Relaxed structures from a DFT study of an ordered monolayer of the phosphonic acid C12H27O3P (R-PO(OH)2 → RPO3H* + ½ H2, R = dodecyl) on bare TiN(100)

They can include metastable forms, forms that only their symmetry keeps from distorting, and reference structures, such as a clean host or a free molecule. Many lattices were held, and may come from another functional. Learned potentials proposed many of the starting structures, and made any amorphous part.

A slab (24 C, 52 H, 20 N, 6 O, 2 P and 20 Ti atoms), relaxed in rev-vdW-DF2 with the first 20 atoms held:
124
Lattice="5.7992 3.3138 0 -3.3138 5.7992 0 0 0 42" pbc="T T F"
N 0 0 1
Ti -0.414 2.071 1
N 1.657 2.485 1
Ti 3.728 2.9 1
N -0.828 4.142 1
Ti 1.243 4.556 1
N 3.314 4.971 1
Ti -1.243 6.213 1
N 0.828 6.628 1
Ti 2.9 7.042 1
Ti 0 0 3.112
N -0.414 2.071 3.112
Ti 1.657 2.485 3.112
N 3.728 2.9 3.112
Ti -0.828 4.142 3.112
N 1.243 4.557 3.112
Ti 3.314 4.971 3.112
N -1.243 6.213 3.112
Ti 0.828 6.628 3.112
N 2.9 7.042 3.112
Ti -0.407 2.097 5.223
Ti 3.699 2.906 5.238
N 5.796 3.313 5.24
Ti 1.241 4.558 5.237
Ti -1.217 6.206 5.223
Ti 2.894 7.018 5.234
N 1.654 2.482 5.262
N -0.832 4.145 5.26
N 3.317 4.969 5.26
N 0.831 6.632 5.262
Ti -3.312 5.796 7.217
N -0.403 2.058 7.298
N 3.735 2.917 7.339
N -1.254 6.193 7.297
N 2.884 7.058 7.333
Ti 1.648 2.482 7.388
Ti -0.818 4.143 7.396
N 1.245 4.556 7.351
Ti 3.315 4.983 7.368
Ti 0.815 6.629 7.379
O 1.685 2.193 9.412
O -0.886 4.007 9.414
O 3.512 5.153 9.458
O 0.653 6.763 9.465
P 2.894 1.771 10.248
P -1.749 3.066 10.251
H 3.544 3.872 10.266
H 1.973 7.018 10.298
O 3.595 3.039 10.869
O 2.819 7.162 10.857
H -0.175 1.669 11.21
H -1.628 5.855 11.354
C -0.806 2.457 11.654
C -0.933 6.643 11.693
H 0.736 5.281 11.919
H -0.117 3.26 11.964
H 1.801 1.551 12.31
H 3.285 4.697 12.495
C 0.206 6.04 12.524
C 4.194 5.211 12.845
H 0.955 6.812 12.775
H 5.409 3.441 12.944
H -1.227 4.786 13.545
H 3.853 6.042 13.488
C 5.05 4.222 13.64
C -0.353 5.414 13.803
H 1.072 3.789 13.925
H 0.154 1.427 14.018
H 3.457 2.993 14.437
H -0.751 6.216 14.456
C 0.651 4.573 14.588
C 4.342 3.544 14.811
H 1.512 5.199 14.892
H 2.328 7.615 14.851
H -0.866 3.335 15.5
H 3.953 4.307 15.515
C 1.956 8.382 15.56
C 0.023 3.913 15.816
H 1.365 2.219 15.893
H -2.945 5.623 15.897
H 0.434 7.109 16.43
H -0.359 4.699 16.498
C 0.972 2.993 16.581
H 2.668 6 16.817
C 1.315 7.69 16.762
H 1.855 3.568 16.92
H -0.577 1.748 17.437
H 4.238 2.658 17.461
C 2.28 6.77 17.513
C 0.312 2.312 17.78
H -1.688 6.393 17.849
H 3.164 7.354 17.837
H 0.771 5.499 18.408
C 1.246 1.372 18.541
H -0.073 3.087 18.474
C 1.655 6.084 18.728
H 2.998 4.389 18.783
H 2.138 1.933 18.88
H 5.492 3.448 19.397
H 1.268 6.855 19.424
C 2.623 5.168 19.477
C 0.58 0.7 19.741
H -1.421 4.781 19.837
H 3.515 5.748 19.783
H 0.191 1.481 20.425
H 1.103 3.933 20.402
C -1.807 5.565 20.519
H 3.317 2.775 20.707
C 2.009 4.493 20.704
H -0.918 6.129 20.863
C 2.974 3.548 21.421
H 1.66 5.269 21.415
H 2.435 7.647 21.375
H 3.88 4.108 21.716
C -2.481 4.9 21.721
H -1.149 3.176 21.839
H 1.464 2.299 22.387
H -2.869 5.683 22.399
C -1.542 3.973 22.492
C 2.367 2.875 22.651
H -0.676 4.528 22.89
H 3.08 2.182 23.127
H 3.748 6.803 23.341
H 2.072 3.623 23.406

A slab (24 C, 52 H, 20 N, 6 O, 2 P and 20 Ti atoms), relaxed in rev-vdW-DF2 with the first 20 atoms held:
124
Lattice="0 10.77 0 -4.1423 -0.8285 0 0 0 42" pbc="T T F"
Ti -2.071 -0.414 1
N 0 0 1
N -2.485 1.657 1
Ti -0.414 2.071 1
Ti -2.9 3.728 1
N -0.828 4.142 1
N -3.314 5.799 1
Ti -1.243 6.213 1
Ti -3.728 7.87 1
N -1.657 8.285 1
N -2.071 -0.414 3.112
Ti 0 0 3.112
Ti -2.485 1.657 3.112
N -0.414 2.071 3.112
N -2.9 3.728 3.112
Ti -0.828 4.142 3.112
Ti -3.314 5.799 3.112
N -1.243 6.214 3.112
N -3.728 7.87 3.112
Ti -1.657 8.285 3.112
Ti -2.079 -0.391 5.219
Ti -2.893 3.72 5.242
N -3.314 5.794 5.245
Ti -1.239 6.187 5.225
Ti -3.73 7.873 5.22
N -1.658 8.284 5.231
N -0.003 0.005 5.252
N -2.483 1.662 5.271
Ti -0.412 2.079 5.251
N -0.824 4.137 5.274
Ti -1.661 8.286 7.217
N -0.4 2.081 7.345
N -2.88 3.726 7.32
Ti -3.319 5.814 7.338
N -1.259 6.233 7.312
N -3.731 7.869 7.329
N -2.083 10.332 7.295
Ti -2.474 1.651 7.391
Ti -0.823 4.152 7.412
Ti -4.139 9.92 7.368
O -0.192 -0.028 9.372
O -3.44 5.723 9.405
O -2.31 1.458 9.501
O -0.706 4.396 9.451
P -0.234 5.626 10.231
H -2.307 6.278 10.176
P -1.141 0.783 10.262
H -3.712 1.421 10.435
O -1.453 6.508 10.714
O -0.303 1.887 11.033
H -2.599 9.927 11.004
H -2.655 3.676 11.324
H -4.085 8.446 11.413
C -1.785 -0.318 11.528
C -3.467 4.325 11.705
H -2.982 5.237 12.092
H -1.304 8.445 12.115
C -0.792 9.42 12.104
H -2.261 0.287 12.319
H -0.727 3.649 12.389
C -0.112 4.452 12.815
H -2.548 2.412 13.327
H -0.8 5.172 13.296
H -2.777 7.468 13.406
C -0.28 9.701 13.517
H -3.787 9.778 13.54
C -3.307 3.02 13.855
H -0.158 7.597 13.961
C -3.652 7.664 14.056
H -1.141 9.912 14.183
H -0.39 2.152 14.373
H -2.744 3.828 14.36
C -4.002 2.144 14.894
H -1.625 6.29 15.345
H -2.24 0.994 15.388
H -0.64 3.557 15.417
C -3.189 7.778 15.507
H -2.504 8.641 15.62
C -3.035 1.553 15.919
H -3.188 5.648 15.865
C -2.497 6.505 15.996
H -4.061 7.994 16.157
H -0.061 0.63 16.409
H -2.518 2.375 16.45
C -3.699 0.631 16.94
H -0.474 5.07 17.28
H -1.921 10.273 17.438
H -0.356 2.013 17.468
C -2.037 6.558 17.452
H -1.341 7.41 17.588
H -2.048 4.416 17.752
C -1.359 5.269 17.916
C -2.723 0.055 17.966
H -2.908 6.77 18.104
H -2.216 0.887 18.492
H -3.871 9.064 18.468
C -3.377 9.904 18.993
H -3.507 2.983 19.208
C -0.931 5.297 19.382
H -0.044 0.511 19.511
H -0.245 6.151 19.547
H -1.587 8.807 19.512
H -0.936 3.152 19.678
C -0.251 4.008 19.844
H -1.817 5.493 20.018
C -2.4 9.35 20.029
H -3.515 7.567 20.536
H -1.913 10.192 20.556
H -2.369 1.732 21.148
C -3.048 8.424 21.058
C -3.965 3.21 21.311
H -3.289 4.072 21.47
H -1.233 7.39 21.598
H -3.876 8.957 21.561
H -3.933 1.052 21.651
C -3.267 1.926 21.759
H -0.709 4.225 21.947
C -2.066 7.905 22.108
H -3.142 6.08 22.644
H -1.613 8.766 22.632
H -2.951 1.979 22.813
C -2.692 6.96 23.134
H -3.489 7.46 23.707
H -1.939 6.595 23.851

A slab (24 C, 52 H, 20 N, 6 O, 2 P and 20 Ti atoms), relaxed in rev-vdW-DF2 with the first 20 atoms held:
124
Lattice="0 10.77 0 -4.1423 -0.8285 0 0 0 42" pbc="T T F"
Ti -2.071 -0.414 1
N 0 0 1
N -2.485 1.657 1
Ti -0.414 2.071 1
Ti -2.9 3.728 1
N -0.828 4.142 1
N -3.314 5.799 1
Ti -1.243 6.213 1
Ti -3.728 7.87 1
N -1.657 8.285 1
N -2.071 -0.414 3.112
Ti 0 0 3.112
Ti -2.485 1.657 3.112
N -0.414 2.071 3.112
N -2.9 3.728 3.112
Ti -0.828 4.142 3.112
Ti -3.314 5.799 3.112
N -1.243 6.214 3.112
N -3.728 7.87 3.112
Ti -1.657 8.285 3.112
Ti -0.407 2.047 5.226
Ti -2.894 3.714 5.222
N -0.826 4.14 5.236
N -3.316 5.801 5.226
Ti -1.251 6.236 5.21
Ti -3.732 7.883 5.241
N -2.481 1.65 5.266
N -1.66 8.291 5.281
Ti -2.074 10.35 5.26
N -0.002 10.765 5.269
Ti -0.825 4.143 7.232
N -0.401 2.097 7.303
N -2.897 3.727 7.33
Ti -3.314 5.784 7.296
N -1.25 6.188 7.279
N -3.728 7.874 7.325
Ti -0.01 0.003 7.384
Ti -2.487 1.685 7.4
Ti -1.656 8.259 7.427
N -2.084 10.343 7.36
O -3.429 5.803 9.333
O -0.197 0.201 9.454
O -2.264 1.72 9.451
O -1.472 7.913 9.486
H -2.211 5.452 9.937
P -0.579 6.863 10.144
H -3.053 10.09 10.201
P -1.401 0.755 10.271
O -1.233 5.428 10.293
O -2.245 10.308 10.801
H -3.806 2.374 11.474
H -2.923 8.093 11.589
C -0.117 7.221 11.847
C -0.85 1.406 11.868
H -1.346 3.523 11.887
H -4.139 -0.062 12.146
C -0.491 2.869 12.125
H -3.497 5.624 12.078
H -0.434 9.331 12.052
C -3.763 7.782 12.231
H -1.676 1.126 12.545
H -0.999 6.955 12.454
C -0.116 2.993 13.61
H -3.15 4.029 13.589
H -2.193 9.633 13.606
C -3.357 7.805 13.708
H -3.368 1.536 13.81
H -0.734 5.041 13.948
H -2.51 7.108 13.872
C -3.994 3.571 14.14
H -3.863 9.855 14.143
H -0.931 2.543 14.214
C -2.986 9.188 14.238
H -0.046 8.229 14.315
H -1.541 0.327 15.63
C -3.681 3.565 15.639
H -2.618 5.452 15.7
C -2.54 9.174 15.699
H -2.788 2.934 15.82
H -1.626 8.557 15.804
H -0.2 6.411 16.072
H -3.213 0.394 16.2
H -0.372 3.899 16.179
C -3.446 4.951 16.239
C -2.281 -0.2 16.265
H -3.313 8.671 16.312
C -1.79 -0.214 17.711
H -0.929 1.775 17.679
C -3.122 4.912 17.733
H -2.084 6.811 17.801
H -0.828 10.009 17.767
H -2.22 4.29 17.894
H -3.805 6.913 18.196
C -1.615 1.18 18.314
H -2.587 1.711 18.291
H -3.944 4.4 18.273
C -2.898 6.294 18.347
H -2.502 9.978 18.333
C -1.087 1.151 19.747
H -0.097 0.653 19.762
H -0.306 3.172 19.766
C -2.558 6.25 19.837
H -1.541 8.16 19.908
H -1.646 5.639 19.987
H -3.261 8.242 20.305
H -1.753 0.519 20.366
C -0.967 2.534 20.387
H -1.957 3.028 20.378
H -3.368 5.725 20.381
C -2.348 7.633 20.454
H -3.578 1.184 21.819
C -0.43 2.496 21.818
H -3.812 3.712 21.87
C -2.004 7.594 21.944
H -1.007 9.532 22.037
H -1.083 6.998 22.088
H -1.085 1.848 22.433
C -0.331 3.88 22.457
H -1.32 4.364 22.509
H -2.803 7.055 22.488
C -1.816 8.984 22.549
H -2.735 9.586 22.453
H -4.069 3.001 23.481
H -1.56 8.933 23.619

A slab (24 C, 52 H, 20 N, 6 O, 2 P and 20 Ti atoms), relaxed in rev-vdW-DF2 with the first 20 atoms held:
124
Lattice="5.7992 3.3138 0 -3.3138 5.7992 0 0 0 42" pbc="T T F"
N 0 0 1
Ti -0.414 2.071 1
N 1.657 2.485 1
Ti 3.728 2.9 1
N -0.828 4.142 1
Ti 1.243 4.556 1
N 3.314 4.971 1
Ti -1.243 6.213 1
N 0.828 6.628 1
Ti 2.9 7.042 1
Ti 0 0 3.112
N -0.414 2.071 3.112
Ti 1.657 2.485 3.112
N 3.728 2.9 3.112
Ti -0.828 4.142 3.112
N 1.243 4.557 3.112
Ti 3.314 4.971 3.112
N -1.243 6.213 3.112
Ti 0.828 6.628 3.112
N 2.9 7.042 3.112
Ti -0.414 2.069 5.235
Ti 3.73 2.921 5.236
Ti 1.236 4.537 5.223
Ti -1.265 6.219 5.223
N 0.83 6.63 5.243
Ti 2.925 7.035 5.241
N 1.658 2.483 5.256
N -0.826 4.145 5.262
N 3.311 4.973 5.261
N 2.482 9.108 5.26
Ti 0.821 6.636 7.231
N -0.421 2.068 7.343
N 3.736 2.884 7.328
N 1.234 4.574 7.291
N -1.231 6.235 7.3
N 2.895 7.022 7.348
Ti 1.627 2.487 7.386
Ti -0.818 4.143 7.388
Ti 3.316 4.954 7.373
Ti -3.284 5.793 7.368
O 1.548 2.68 9.407
O -0.803 4.415 9.415
O 3.17 4.704 9.477
O -3.059 5.647 9.464
H 1.437 8.51 9.994
P 2.666 3.397 10.154
O 3.836 2.35 10.309
P -2.004 4.827 10.261
H 3.13 6.025 10.293
O 3.096 6.864 10.88
H -0.616 6.353 11.426
C -1.518 5.785 11.715
H 1.591 4.735 11.83
H 0.991 0.722 11.897
C 2.204 3.818 11.853
H 1.566 2.997 12.228
H 4.045 4.842 12.394
H 4.087 3.082 12.593
C 3.453 3.974 12.738
H -0.599 4.081 12.689
C -1.272 4.917 12.953
H -2.224 4.443 13.256
H 0.289 6.124 13.864
C -0.679 5.665 14.149
C 3.155 4.104 14.232
H -1.346 6.498 14.448
H 2.407 3.338 14.519
H 2.696 5.087 14.454
H 4.89 2.947 14.755
H -0.649 1.381 14.864
H 0.129 3.846 14.959
C 4.413 3.895 15.077
C -0.481 4.7 15.316
H -1.464 4.267 15.591
H 1.151 5.725 16.319
C 4.149 3.816 16.581
C 0.177 5.262 16.575
H 3.315 3.108 16.757
H 2.42 8.197 16.936
H 3.805 4.798 16.959
H -0.448 6.069 17.008
H 0.983 3.345 17.127
H 0.391 0.761 17.278
C 5.364 3.344 17.38
C 0.386 4.149 17.602
H -0.596 3.691 17.834
H 2.047 5.016 18.698
H 4.192 2.426 18.942
C 5.065 3.105 18.86
C 1.064 4.549 18.91
H 3.244 7.367 19.115
H 1.851 2.574 19.281
H 4.76 4.058 19.338
H 0.46 5.319 19.43
H -2.008 5.67 19.59
C 2.923 8.296 19.628
C 1.253 3.336 19.821
H 0.265 2.868 20.002
H 2.915 4.079 20.999
H 1.705 7.304 21.111
C 2.592 7.968 21.084
C 1.917 3.627 21.165
H -1.75 3.072 21.289
H 2.65 1.614 21.466
H 2.296 8.897 21.612
H 1.323 4.384 21.714
C -2.058 3.985 21.836
H -1.176 4.655 21.834
C 2.057 2.369 22.022
H 1.056 1.918 22.166
H 3.721 3.009 23.242
H 2.513 6.249 23.269
C 3.391 6.921 23.276
C 2.702 2.606 23.386
H -0.947 2.005 23.498
H 0.007 6.341 23.714
H 3.078 7.829 23.825
H 2.137 3.389 23.926
C -1.252 2.932 24.013
H -0.371 3.593 24.058
C -0.552 7.136 24.235
H -1.565 6.749 24.437
H 4.274 5.979 25.046
H -0.06 7.311 25.204
